Relaxed crystal structures

Ni3V2O6 (C2/m), relaxed in r2SCAN:
{"group": "C2/m", "cell": {"a": 5.088, "b": 8.806, "c": 5.147, "beta": 110.92}, "sites": [["V", "4g", 0, 0.1742, 0], ["Ni", "2c", 0, 0, 0.5], ["Ni", "4h", 0, 0.3436, 0.5], ["O", "4i", 0.2167, 0, 0.2473], ["O", "8j", 0.2559, 0.3199, 0.2551]]}

NiMnO2 (P3m1), relaxed in r2SCAN:
{"group": "P3m1", "cell": {"a": 3.069, "c": 5.26}, "sites": [["Ni", "1a", 0, 0, 0], ["Mn", "1b", "1/3", "2/3", 0.4641], ["O", "1b", "1/3", "2/3", 0.8275], ["O", "1c", "2/3", "1/3", 0.2594]]}

NiMnO3 (P-1), relaxed in r2SCAN:
{"group": "P-1", "cell": {"a": 8.533, "b": 5.669, "c": 5.398, "alpha": 77.48, "beta": 107.59, "gamma": 59.38}, "sites": [["Mn", "1d", 0.5, 0, 0], ["Mn", "1e", 0.5, 0.5, 0], ["Mn", "2i", 0.166, 0.5054, 0.0209], ["Ni", "2i", 0.975, 0.7882, 0.4282], ["Ni", "2i", 0.3267, 0.8159, 0.4228], ["O", "2i", 0.0227, 0.0752, 0.2571], ["O", "2i", 0.3621, 0.0802, 0.2138], ["O", "2i", 0.672, 0.074, 0.2321], ["O", "2i", 0.0275, 0.5293, 0.2324], ["O", "2i", 0.3707, 0.5407, 0.2379], ["O", "2i", 0.6898, 0.5548, 0.2194]]}

NiMnO3 (C2/m), relaxed in r2SCAN:
{"group": "C2/m", "cell": {"a": 10.421, "b": 8.53, "c": 4.882, "beta": 119.38}, "sites": [["Mn", "2b", 0, 0.5, 0], ["Mn", "2c", 0, 0, 0.5], ["Mn", "4h", 0, 0.3274, 0.5], ["Ni", "8j", 0.2055, 0.1668, 0.2173], ["O", "4i", 0.1081, 0, 0.2962], ["O", "8j", 0.1143, 0.3445, 0.3025], ["O", "8j", 0.1212, 0.1746, 0.7614], ["O", "4i", 0.6143, 0, 0.7864]]}

Ni2Mn3O8 (C2/m), relaxed in r2SCAN:
{"group": "C2/m", "cell": {"a": 9.746, "b": 5.665, "c": 6.345, "beta": 133.44}, "sites": [["Ni", "4i", 0.1824, 0, 0.4187], ["Mn", "2b", 0, 0.5, 0], ["Mn", "4e", 0.25, 0.25, 0], ["O", "8j", 0.1942, 0.2713, 0.2375], ["O", "4i", 0.4311, 0, 0.213], ["O", "4i", 0.919, 0, 0.2065]]}

Ni2Mn3O8 (Pmn21), relaxed in r2SCAN:
{"group": "Pmn2_1", "cell": {"a": 5.666, "b": 4.862, "c": 9.256}, "sites": [["Ni", "2a", 0, 0.2117, 0.185], ["Ni", "2a", 0, 0.1876, 0.7753], ["Mn", "2a", 0, 0.7935, 0.4949], ["Mn", "4b", 0.239, 0.6982, -0.0099], ["O", "2a", 0, 0.5598, 0.1002], ["O", "4b", 0.2724, 1.0134, 0.1131], ["O", "2a", 0, 0.4605, 0.6011], ["O", "2a", 0, 0.8414, 0.8802], ["O", "4b", 0.264, 0.3759, 0.8834], ["O", "2a", 0, 0.1211, 0.3864]]}

Ni2Mn3O8 (P-1), relaxed in r2SCAN:
{"group": "P-1", "cell": {"a": 4.876, "b": 5.318, "c": 5.617, "alpha": 72.67, "beta": 89.9, "gamma": 63.81}, "sites": [["Ni", "2i", 0.2088, 0.5658, 0.6226], ["Mn", "1a", 0, 0, 0], ["Mn", "2i", 0.4778, 0.0303, 0.2498], ["O", "2i", 0.0581, 0.2267, 0.1731], ["O", "2i", 0.0821, 0.2247, 0.7001], ["O", "2i", 0.4424, 0.777, 0.072], ["O", "2i", 0.4815, 0.7569, 0.5534]]}
